Relaxed crystal structures

NiAlO3 (P-1), relaxed in r2SCAN:
{"group": "P-1", "cell": {"a": 4.747, "b": 4.816, "c": 5.081, "alpha": 62.77, "beta": 89.32, "gamma": 62.07}, "sites": [["Ni", "2i", 0.1532, 0.1967, 0.4585], ["Al", "2i", 0.3526, 0.7942, 0.0548], ["O", "2i", 0.0517, 0.0027, 0.2466], ["O", "2i", 0.2657, 0.2841, 0.7549], ["O", "2i", 0.4279, 0.3291, 0.2332]]}
